Relaxed structures: In0.3125Ga0.6875As0.25Sb0.75/In0.375Al0.625As0.0625Sb0.9375 on GaSb(001)

Each layer is strained to the substrate's lattice, and an alloy is one quasirandom cell.

Bulk In0.375Al0.625As0.0625Sb0.9375, strained in its (001) plane (10 Al, 1 As, 6 In and 15 Sb atoms), relaxed in r2SCAN+rVV10:
32
Lattice="8.6394 0 0 0 8.6394 0 0 0 12.8426" pbc="T T T"
In 4.359 0.001 0.76
Al 4.357 4.321 0.765
In 8.59 4.333 0.785
In 8.585 8.624 0.785
Sb 2.258 4.345 2.328
Sb 2.166 8.615 2.431
Sb 6.363 4.345 2.499
Sb 6.454 8.615 2.601
In 2.193 2.194 4.06
Al 6.439 2.189 4.056
In 2.282 6.446 4.15
Al 6.346 6.452 4.159
Sb 8.554 2.258 5.64
Sb 8.557 6.389 5.64
Sb 4.403 2.157 5.745
As 4.414 6.472 5.743
Al 4.352 4.423 7.177
Al 4.352 8.528 7.174
In 8.623 0.002 7.27
Al 8.623 4.326 7.27
Sb 2.19 4.337 8.758
Sb 6.461 4.335 8.796
Sb 2.284 8.622 8.849
Sb 6.363 8.624 8.889
Al 2.208 2.187 10.36
Al 6.437 2.187 10.363
Al 2.193 6.452 10.384
Al 6.453 6.452 10.387
Sb 8.63 2.159 11.862
Sb 8.631 6.479 11.865
Sb 4.333 2.254 11.965
Sb 4.334 6.387 11.965

A superlattice of the two layers (13 Al, 8 As, 15 Ga, 20 In and 40 Sb atoms), relaxed in r2SCAN:
96
Lattice="8.6394 0 0 0 8.6394 0 0 0 37.7" pbc="T T T"
Ga 4.405 4.442 0.658
Ga 8.565 4.356 0.736
Ga 4.387 8.516 0.757
In 8.597 8.601 0.83
Sb 2.182 4.351 2.072
As 2.298 8.594 2.097
Sb 6.464 4.438 2.323
As 6.36 8.509 2.281
In 2.252 2.062 3.65
In 2.184 6.567 3.745
In 6.416 2.028 3.777
Ga 6.444 6.616 3.852
Sb 0.058 2.004 5.349
Sb 8.584 6.624 5.394
Sb 4.284 2.127 5.528
Sb 4.363 6.521 5.464
Ga 4.323 4.338 6.933
In 8.633 4.287 6.913
Ga 0.107 0.024 7.063
Ga 4.227 8.628 7.051
As 2.184 0.013 8.479
Sb 6.47 0.023 8.474
Sb 2.261 4.313 8.53
Sb 6.374 4.287 8.546
Ga 2.193 6.602 9.883
Ga 2.275 2.046 9.972
Ga 6.451 6.504 9.96
Ga 6.343 2.121 10.06
Sb 0.001 2.172 11.39
Sb 0.024 6.466 11.37
As 4.301 2.071 11.484
Sb 4.297 6.532 11.464
Ga 4.296 4.21 12.78
Ga 0.016 4.326 12.859
Ga 4.318 0.064 13.015
In 8.627 8.63 13.119
Sb 2.177 4.29 14.335
Sb 6.454 4.377 14.314
As 2.288 0.035 14.452
As 6.34 8.584 14.482
Ga 6.396 6.541 15.869
In 6.458 2.113 15.966
In 2.225 6.545 15.973
In 2.188 2.102 16.056
Sb 8.5 6.516 17.451
Sb 4.45 6.421 17.629
Sb 8.605 2.116 17.705
Sb 4.362 2.238 17.76
Al 4.389 4.365 19.281
In 8.548 4.404 19.275
In 4.395 8.613 19.33
In 8.535 8.541 19.356
Sb 2.248 4.404 20.789
Sb 2.16 8.58 20.937
Sb 6.363 4.368 21.04
Sb 6.447 8.604 21.195
In 2.184 2.216 22.491
Al 6.443 2.207 22.583
In 2.282 6.441 22.678
Al 6.339 6.443 22.718
Sb 8.576 2.271 24.125
Sb 4.374 2.166 24.219
Sb 8.561 6.386 24.161
As 4.403 6.468 24.27
Al 4.341 4.412 25.672
Al 4.343 8.541 25.659
In 8.628 0.016 25.755
Al 8.628 4.32 25.768
Sb 2.189 4.334 27.244
Sb 6.458 4.329 27.271
Sb 2.283 8.626 27.331
Sb 6.362 8.63 27.359
Al 2.207 2.188 28.827
Al 6.441 2.188 28.83
Al 6.45 6.452 28.847
Al 2.194 6.452 28.85
Sb 8.633 2.164 30.315
Sb 8.633 6.471 30.316
Sb 4.332 2.262 30.411
Sb 4.331 6.384 30.422
In 4.347 0.011 32.032
Al 4.347 4.316 32.056
In 8.596 4.329 32.08
In 8.595 8.625 32.056
Sb 2.26 4.325 33.63
Sb 2.166 8.636 33.709
Sb 6.36 4.34 33.768
Sb 6.454 8.619 33.837
Al 6.443 2.174 35.299
In 2.193 2.185 35.384
In 2.303 6.459 35.401
Al 6.345 6.467 35.383
Sb 8.552 6.403 36.837
Sb 8.518 2.236 36.916
Sb 4.445 2.139 37.014
As 4.437 6.5 36.959
